Relaxed structures from a DFT study of Ni on Si's site in SiC (F-43m)

They can include metastable forms and reference structures, such as a clean host or a free molecule. Learned potentials proposed many of the starting structures, and made any amorphous part.

A periodic cell (C108NiSi107, charge +2), relaxed in HSE06:
216
Lattice="0 13.0701 0 -13.0701 0 0 0 0 13.0701" pbc="T T T"
Si -8.703 0 -0.001
Si -4.367 0 -0.001
Ni 0 0 -0.001
Si -6.535 2.18 -0.001
Si -2.194 2.194 0.039
Si -4.359 4.36 0.006
Si 0 4.367 -0.001
Si -10.89 6.535 -0.001
Si -6.535 6.535 -0.001
Si -2.18 6.535 -0.001
Si -8.71 8.711 0.006
Si 0 8.703 -0.001
Si -10.876 10.876 0.039
Si -6.535 10.89 -0.001
C -11.974 1.096 1.095
C -7.624 1.089 1.088
C -3.276 1.092 1.091
C -9.809 3.261 1.09
C -5.448 3.268 1.089
C -1.092 3.276 1.091
C -11.981 5.446 1.088
C -7.626 5.444 1.089
C -3.268 5.448 1.089
C -9.802 7.622 1.089
C -5.444 7.626 1.089
C -1.088 7.624 1.088
C -11.978 9.794 1.091
C -7.622 9.802 1.089
C -3.261 9.809 1.09
C -9.794 11.978 1.091
C -5.446 11.981 1.088
C -1.096 11.974 1.095
Si -6.535 0 2.179
Si -2.194 0.04 2.193
Si -8.71 2.176 2.175
Si -4.369 2.187 2.186
Si -0.04 2.194 2.193
Si -10.894 4.36 2.175
Si -6.537 4.358 2.179
Si -2.187 4.369 2.186
Si -8.712 6.533 2.179
Si -4.358 6.537 2.179
Si 0 6.535 2.179
Si -10.883 8.701 2.186
Si -6.533 8.712 2.179
Si -2.176 8.71 2.175
Si -13.03 10.876 2.193
Si -8.701 10.883 2.186
Si -4.36 10.894 2.175
Si -10.876 13.03 2.193
C -9.809 1.091 3.26
C -5.448 1.09 3.267
C -1.092 1.092 3.275
C -11.979 3.261 3.26
C -7.627 3.266 3.265
C -3.269 3.269 3.268
C -9.804 5.443 3.265
C -5.446 5.446 3.266
C -1.089 5.448 3.267
C -11.98 7.622 3.267
C -7.624 7.624 3.266
C -3.266 7.627 3.265
C -9.801 9.801 3.268
C -5.443 9.804 3.265
C -1.091 9.809 3.26
C -11.978 11.978 3.275
C -7.622 11.981 3.267
C -3.261 11.979 3.26
Si -4.359 0.007 4.359
Si 0 0 4.366
Si -10.894 2.176 4.359
Si -6.537 2.18 4.357
Si -2.187 2.187 4.368
Si -8.713 4.357 4.356
Si -4.36 4.36 4.359
Si -0.007 4.36 4.359
Si -10.89 6.533 4.357
Si -6.535 6.535 4.357
Si -2.18 6.537 4.357
Si -13.063 8.711 4.359
Si -8.71 8.71 4.359
Si -4.357 8.713 4.356
Si -10.883 10.883 4.368
Si -6.533 10.89 4.357
Si -2.176 10.894 4.359
Si -8.71 13.063 4.359
C -11.981 1.089 5.445
C -7.626 1.09 5.443
C -3.268 1.09 5.447
C -9.804 3.266 5.442
C -5.446 3.267 5.446
C -1.089 3.268 5.447
C -11.98 5.444 5.443
C -7.625 5.445 5.444
C -3.267 5.446 5.446
C -9.803 7.624 5.445
C -5.445 7.625 5.444
C -1.089 7.626 5.443
C -11.98 9.802 5.447
C -7.624 9.803 5.445
C -3.266 9.804 5.442
C -9.802 11.981 5.447
C -5.444 11.981 5.443
C -1.089 11.981 5.445
Si -10.89 0 6.534
Si -6.535 0 6.534
Si -2.18 0 6.534
Si -8.712 2.18 6.532
Si -4.358 2.18 6.536
Si 0 2.18 6.534
Si -10.89 4.358 6.532
Si -6.535 4.358 6.534
Si -2.18 4.358 6.536
Si -8.712 6.535 6.534
Si -4.358 6.535 6.534
Si 0 6.535 6.534
Si -10.89 8.712 6.536
Si -6.535 8.712 6.534
Si -2.18 8.712 6.532
Si -8.712 10.89 6.536
Si -4.358 10.89 6.532
Si 0 10.89 6.534
C -9.802 1.09 7.622
C -5.444 1.09 7.625
C -1.089 1.089 7.623
C -11.98 3.268 7.622
C -7.624 3.267 7.623
C -3.266 3.266 7.626
C -9.803 5.446 7.623
C -5.445 5.445 7.624
C -1.089 5.444 7.625
C -11.98 7.626 7.625
C -7.625 7.625 7.624
C -3.267 7.624 7.623
C -9.804 9.804 7.626
C -5.446 9.803 7.623
C -1.089 9.802 7.622
C -11.981 11.981 7.623
C -7.626 11.981 7.625
C -3.268 11.981 7.622
Si -8.71 0.007 8.71
Si 0 0 8.702
Si -10.883 2.187 8.7
Si -6.533 2.18 8.711
Si -2.176 2.176 8.709
Si -13.063 4.36 8.71
Si -8.71 4.36 8.709
Si -4.357 4.357 8.712
Si -10.89 6.537 8.711
Si -6.535 6.535 8.711
Si -2.18 6.533 8.711
Si -8.713 8.713 8.712
Si -4.36 8.71 8.709
Si -0.007 8.711 8.71
Si -10.894 10.894 8.709
Si -6.537 10.89 8.711
Si -2.187 10.883 8.7
Si -4.359 13.063 8.71
C -11.978 1.092 9.793
C -7.622 1.09 9.801
C -3.261 1.091 9.808
C -9.801 3.269 9.8
C -5.443 3.266 9.803
C -1.091 3.261 9.808
C -11.98 5.448 9.801
C -7.624 5.446 9.802
C -3.266 5.443 9.803
C -9.804 7.627 9.803
C -5.446 7.624 9.802
C -1.089 7.622 9.801
C -11.979 9.809 9.808
C -7.627 9.804 9.803
C -3.269 9.801 9.8
C -9.809 11.979 9.808
C -5.448 11.981 9.801
C -1.092 11.978 9.793
Si -10.876 0.04 10.875
Si -6.535 0 10.889
Si -13.03 2.194 10.875
Si -8.701 2.187 10.882
Si -4.36 2.176 10.893
Si -10.883 4.369 10.882
Si -6.533 4.358 10.889
Si -2.176 4.36 10.893
Si -8.712 6.537 10.889
Si -4.358 6.533 10.889
Si 0 6.535 10.889
Si -10.894 8.71 10.893
Si -6.537 8.712 10.889
Si -2.187 8.701 10.882
Si -8.71 10.894 10.893
Si -4.369 10.883 10.882
Si -0.04 10.876 10.875
Si -2.194 13.03 10.875
C -9.794 1.092 11.977
C -5.446 1.089 11.98
C -1.096 1.096 11.973
C -11.978 3.276 11.977
C -7.622 3.268 11.98
C -3.261 3.261 11.978
C -9.802 5.448 11.98
C -5.444 5.444 11.98
C -1.089 5.446 11.98
C -11.981 7.624 11.98
C -7.626 7.626 11.98
C -3.268 7.622 11.98
C -9.809 9.809 11.978
C -5.448 9.802 11.98
C -1.092 9.794 11.977
C -11.974 11.974 11.973
C -7.624 11.981 11.98
C -3.276 11.978 11.977
Si -10.876 2.194 13.029
Si -2.194 10.876 13.029
Si -8.71 4.36 13.062
Si -4.359 8.711 13.062

A periodic cell (C108NiSi107, charge +1, net moment 1 μB), relaxed in HSE06:
216
Lattice="0 13.0701 0 -13.0701 0 0 0 0 13.0701" pbc="T T T"
Si -4.364 0.002 0.002
Si -6.536 2.179 0.001
Si -2.195 2.195 0.034
Si -4.361 4.361 0.006
Si -0.003 4.363 0.002
Si -10.891 6.535 -0.001
Si -6.534 6.534 -0.001
Si -2.179 6.536 0.001
Si -8.707 8.707 0
Si -10.876 10.876 0.003
Si -6.536 10.89 -0.001
C -11.996 1.115 1.115
C -7.626 1.088 1.088
C -3.281 1.097 1.097
C -9.812 3.259 1.09
C -5.45 3.27 1.091
C -1.097 3.28 1.097
C -11.982 5.446 1.089
C -7.628 5.443 1.089
C -3.27 5.45 1.091
C -9.801 7.623 1.088
C -5.444 7.627 1.089
C -1.088 7.626 1.088
C -11.976 9.8 1.086
C -7.623 9.801 1.088
C -3.259 9.812 1.09
C -9.8 11.976 1.086
C -5.446 11.982 1.089
C -1.116 11.997 1.116
Si -6.536 0 2.179
Si -2.196 0.034 2.196
Si -8.714 2.175 2.175
Si -4.369 2.187 2.187
Si -0.034 2.195 2.195
Si -10.897 4.357 2.178
Si -6.539 4.358 2.18
Si -2.187 4.369 2.187
Si -8.714 6.534 2.178
Si -4.358 6.538 2.18
Si -0.001 6.536 2.179
Si -10.887 8.708 2.18
Si -6.534 8.713 2.178
Si -2.176 8.714 2.175
Si -13.039 10.89 2.181
Si -8.708 10.886 2.18
Si -4.358 10.897 2.178
Si -10.89 13.039 2.181
C -9.812 1.089 3.259
C -5.45 1.091 3.27
C -1.097 1.097 3.281
C -11.985 3.269 3.269
C -7.629 3.266 3.266
C -3.271 3.271 3.271
C -9.805 5.443 3.265
C -5.448 5.447 3.267
C -1.091 5.45 3.27
C -11.98 7.624 3.266
C -7.624 7.624 3.266
C -3.266 7.629 3.266
C -9.802 9.802 3.267
C -5.443 9.804 3.265
C -1.09 9.812 3.259
C -11.979 11.979 3.275
C -7.625 11.98 3.266
C -3.27 11.984 3.27
Si -4.362 0.006 4.362
Si -0.003 0.002 4.363
Si -10.897 2.178 4.357
Si -6.539 2.18 4.358
Si -2.187 2.187 4.369
Si -8.715 4.356 4.356
Si -4.361 4.36 4.36
Si -0.006 4.361 4.361
Si -10.891 6.534 4.356
Si -6.536 6.535 4.357
Si -2.18 6.538 4.358
Si -13.065 8.714 4.356
Si -8.711 8.711 4.357
Si -4.356 8.715 4.356
Si -10.886 10.886 4.364
Si -6.534 10.891 4.356
Si -2.178 10.897 4.357
Si -8.714 13.065 4.356
C -11.982 1.089 5.446
C -7.627 1.089 5.444
C -9.805 3.265 5.443
C -5.448 3.267 5.447
C -11.981 5.445 5.445
C -7.625 5.444 5.445
C -3.268 5.447 5.447
C -9.802 7.622 5.444
C -5.445 7.625 5.445
C -1.089 7.627 5.444
C -11.98 9.802 5.446
C -7.623 9.802 5.444
C -3.266 9.804 5.443
C -9.802 11.98 5.446
C -5.445 11.981 5.445
C -1.089 11.982 5.446
C -3.27 1.091 5.45
C -1.091 3.27 5.45
Si -10.891 -0.001 6.535
Si -6.534 -0.001 6.534
Si -2.18 0 6.536
Si -8.714 2.178 6.534
Si -4.358 2.18 6.539
Si -0.001 2.179 6.536
Si -10.891 4.356 6.534
Si -6.536 4.357 6.536
Si -2.18 4.358 6.539
Si -8.712 6.534 6.534
Si -4.357 6.535 6.536
Si 0.001 6.534 6.534
Si -10.89 8.71 6.534
Si -6.534 8.712 6.534
Si -2.179 8.713 6.534
Si -8.71 10.889 6.534
Si -4.357 10.891 6.534
Si 0 10.89 6.535
C -9.801 1.088 7.623
C -5.444 1.089 7.627
C -1.088 1.088 7.626
C -11.98 3.266 7.624
C -7.624 3.266 7.624
C -3.266 3.266 7.629
C -9.802 5.444 7.622
C -5.445 5.444 7.625
C -1.089 5.443 7.627
C -11.98 7.621 7.621
C -7.623 7.622 7.622
C -3.266 7.624 7.624
C -9.8 9.8 7.621
C -5.444 9.802 7.622
C -1.088 9.801 7.623
C -11.98 11.98 7.624
C -7.621 11.979 7.621
C -3.267 11.98 7.625
Si -8.707 0 8.707
Si -10.887 2.18 8.708
Si -6.534 2.178 8.714
Si -2.175 2.175 8.714
Si -13.065 4.356 8.714
Si -8.711 4.357 8.711
Si -4.356 4.356 8.715
Si -10.89 6.534 8.71
Si -6.534 6.534 8.712
Si -2.179 6.534 8.714
Si -8.711 8.711 8.711
Si -4.357 8.711 8.711
Si 0 8.707 8.707
Si -10.888 10.888 8.708
Si -6.534 10.889 8.71
Si -2.18 10.886 8.708
Si -13.068 13.068 8.71
Si -4.356 13.065 8.714
C -11.976 1.086 9.8
C -7.623 1.088 9.801
C -3.259 1.089 9.812
C -9.802 3.267 9.802
C -5.443 3.265 9.805
C -1.09 3.259 9.812
C -11.98 5.446 9.802
C -7.623 5.444 9.802
C -3.265 5.443 9.805
C -9.8 7.621 9.8
C -5.444 7.622 9.802
C -1.088 7.623 9.801
C -11.976 9.793 9.793
C -7.621 9.8 9.8
C -3.267 9.802 9.802
C -9.793 11.976 9.793
C -5.447 11.98 9.802
C -1.086 11.976 9.8
Si -10.875 0.003 10.875
Si -6.536 -0.001 10.891
Si -13.039 2.18 10.89
Si -8.708 2.18 10.887
Si -4.357 2.178 10.897
Si -10.886 4.364 10.886
Si -6.534 4.356 10.891
Si -2.178 4.357 10.897
Si -8.71 6.534 10.889
Si -4.357 6.534 10.891
Si 0 6.535 10.891
Si -10.888 8.708 10.888
Si -6.534 8.71 10.889
Si -2.18 8.708 10.887
Si -8.708 10.888 10.888
Si -4.364 10.886 10.886
Si -0.003 10.875 10.875
Si -2.181 13.038 10.89
C -11.933 11.934 11.932
C -9.8 1.086 11.976
C -5.446 1.089 11.982
C -1.115 1.114 11.996
C -11.979 3.275 11.979
C -7.625 3.266 11.98
C -3.269 3.269 11.984
C -9.802 5.446 11.98
C -5.445 5.445 11.981
C -1.089 5.446 11.982
C -11.98 7.624 11.98
C -7.621 7.621 11.98
C -3.267 7.624 11.98
C -9.793 9.793 11.976
C -5.447 9.802 11.98
C -1.086 9.8 11.976
C -7.624 11.98 11.98
C -3.275 11.979 11.979
Si -10.89 2.18 13.039
Si -2.181 10.89 13.039
Ni -13.043 13.042 13.044
Si -8.714 4.356 13.065
Si -13.069 8.71 13.068
Si -4.356 8.714 13.065
Si -8.71 13.068 13.068

A periodic cell (C108NiSi107, net moment 2 μB), relaxed in HSE06:
216
Lattice="0 13.0701 0 -13.0701 0 0 0 0 13.0701" pbc="T T T"
Si -4.355 0.002 0.002
Si -6.534 2.178 -0.001
Si -2.187 2.186 0.001
Si -4.362 4.362 0
Si -10.892 6.536 -0.001
Si -6.535 6.535 -0.001
Si -2.179 6.536 0
Si -13.068 8.715 0.001
Si -8.708 8.708 0
Si -4.356 8.714 0
Si -10.884 10.883 0.001
Si -6.534 10.891 0
Si -2.173 10.897 0.001
C -11.953 1.118 1.118
C -7.625 1.088 1.087
C -3.271 1.092 1.092
C -9.808 3.262 1.085
C -5.448 3.269 1.089
C -1.097 3.275 1.089
C -11.982 5.445 1.087
C -7.627 5.443 1.088
C -3.27 5.449 1.089
C -9.801 7.622 1.089
C -5.447 7.623 1.089
C -1.089 7.625 1.089
C -11.978 9.799 1.092
C -7.621 9.8 1.089
C -3.269 9.801 1.092
C -9.795 11.973 1.089
C -5.445 11.981 1.089
C -1.119 11.95 1.155
Si -6.534 -0.001 2.178
Si -2.187 0.001 2.186
Si -8.716 2.174 2.173
Si -4.359 2.179 2.179
Si -0.033 2.18 2.179
Si -10.896 4.354 2.173
Si -6.537 4.355 2.177
Si -2.184 4.362 2.18
Si -8.715 6.533 2.177
Si -4.358 6.536 2.179
Si -0.001 6.536 2.178
Si -10.891 8.711 2.179
Si -6.534 8.712 2.179
Si -2.177 8.713 2.181
Si -13.069 10.883 2.186
Si -8.708 10.886 2.179
Si -4.357 10.893 2.181
Si -10.891 13.037 2.179
C -9.808 1.086 3.262
C -5.448 1.09 3.268
C -1.097 1.089 3.275
C -11.984 3.263 3.262
C -7.629 3.265 3.264
C -3.27 3.269 3.268
C -9.805 5.441 3.265
C -5.448 5.445 3.267
C -1.091 5.447 3.268
C -11.98 7.622 3.268
C -7.625 7.622 3.267
C -3.269 7.624 3.268
C -9.801 9.8 3.268
C -5.446 9.801 3.268
C -1.089 9.792 3.278
C -11.981 11.973 3.275
C -7.623 11.979 3.268
C -3.278 11.981 3.278
Si -4.362 0 4.361
Si -10.896 2.174 4.354
Si -6.537 2.178 4.355
Si -2.184 2.18 4.361
Si -8.716 4.354 4.354
Si -4.359 4.357 4.357
Si -0.006 4.357 4.356
Si -10.892 6.533 4.355
Si -6.536 6.534 4.356
Si -2.18 6.536 4.358
Si -8.713 8.711 4.357
Si -4.357 8.713 4.358
Si 0 8.708 4.361
Si -10.89 10.886 4.361
Si -6.534 10.89 4.358
Si -2.18 10.89 4.357
Si -8.713 13.064 4.356
Si -0.002 13.068 4.358
C -11.982 1.088 5.445
C -7.627 1.089 5.443
C -3.27 1.09 5.448
C -9.805 3.265 5.441
C -5.448 3.267 5.445
C -1.091 3.268 5.447
C -11.981 5.443 5.443
C -7.626 5.444 5.444
C -3.269 5.446 5.446
C -9.803 7.622 5.445
C -5.447 7.623 5.446
C -1.09 7.622 5.449
C -11.98 9.8 5.448
C -7.624 9.801 5.446
C -3.268 9.802 5.448
C -9.802 11.979 5.447
C -5.448 11.98 5.449
C -1.09 11.98 5.446
Si -10.892 -0.001 6.535
Si -6.535 -0.001 6.534
Si -2.179 0 6.536
Si -8.715 2.178 6.532
Si -4.358 2.179 6.535
Si -0.001 2.179 6.535
Si -10.892 4.355 6.532
Si -6.536 4.357 6.534
Si -2.18 4.359 6.536
Si -8.713 6.534 6.534
Si -4.357 6.536 6.535
Si -0.001 6.535 6.534
Si -10.891 8.712 6.535
Si -6.534 8.713 6.535
Si -2.178 8.714 6.536
Si -8.712 10.89 6.535
Si -4.357 10.892 6.536
Si 0 10.891 6.536
C -9.801 1.09 7.621
C -5.447 1.09 7.623
C -1.089 1.09 7.624
C -11.98 3.269 7.621
C -7.625 3.267 7.621
C -3.269 3.269 7.623
C -9.803 5.445 7.621
C -5.447 5.446 7.623
C -1.09 5.449 7.621
C -11.98 7.623 7.623
C -7.624 7.623 7.623
C -3.268 7.625 7.625
C -9.801 9.801 7.623
C -5.445 9.802 7.625
C -1.089 9.803 7.625
C -11.98 11.981 7.624
C -7.621 11.98 7.621
C -3.267 11.981 7.625
Si -13.068 0.002 8.715
Si -8.708 0 8.708
Si -4.357 0 8.713
Si -10.891 2.179 8.71
Si -6.534 2.179 8.711
Si -2.177 2.181 8.713
Si -8.713 4.357 8.71
Si -4.357 4.358 8.713
Si 0 4.362 8.708
Si -10.891 6.536 8.711
Si -6.534 6.536 8.712
Si -2.178 6.537 8.713
Si -8.712 8.713 8.713
Si -4.356 8.715 8.714
Si 0 8.713 8.713
Si -10.889 10.893 8.713
Si -6.533 10.892 8.713
Si -2.176 10.894 8.715
C -11.978 1.092 9.799
C -7.621 1.09 9.799
C -3.269 1.092 9.801
C -9.801 3.269 9.8
C -5.446 3.269 9.801
C -1.089 3.278 9.792
C -11.98 5.449 9.799
C -7.624 5.446 9.8
C -3.268 5.448 9.801
C -9.801 7.624 9.801
C -5.445 7.625 9.802
C -1.089 7.625 9.803
C -11.978 9.801 9.801
C -7.622 9.802 9.801
C -3.266 9.804 9.804
C -9.791 11.981 9.792
C -5.444 11.981 9.803
C -1.086 11.983 9.805
Si -10.884 0.001 10.883
Si -6.534 0 10.891
Si -2.173 0.002 10.896
Si -13.069 2.186 10.883
Si -8.708 2.18 10.886
Si -4.357 2.181 10.892
Si -10.89 4.362 10.886
Si -6.534 4.358 10.89
Si -2.18 4.358 10.89
Si -8.711 6.536 10.89
Si -4.356 6.537 10.891
Si 0 6.536 10.891
Si -10.889 8.713 10.892
Si -6.533 8.714 10.891
Si -2.176 8.716 10.893
Si -13.068 10.897 10.896
Si -8.712 10.89 10.89
Si -4.354 10.894 10.893
C -11.915 11.95 11.949
C -9.795 1.089 11.972
C -5.445 1.09 11.981
C -1.119 1.155 11.95
C -11.981 3.275 11.972
C -7.623 3.268 11.978
C -3.278 3.278 11.981
C -9.802 5.447 11.978
C -5.448 5.449 11.98
C -1.09 5.447 11.98
C -11.98 7.625 11.98
C -7.621 7.622 11.98
C -3.267 7.626 11.981
C -9.792 9.792 11.981
C -5.444 9.803 11.981
C -1.086 9.805 11.983
C -7.624 11.98 11.98
C -3.264 11.983 11.983
Si -10.891 2.179 13.036
Ni -0.019 13.05 13.05
Si -8.713 4.357 13.064
Si -0.002 4.358 13.068
Si -8.712 13.068 13.068
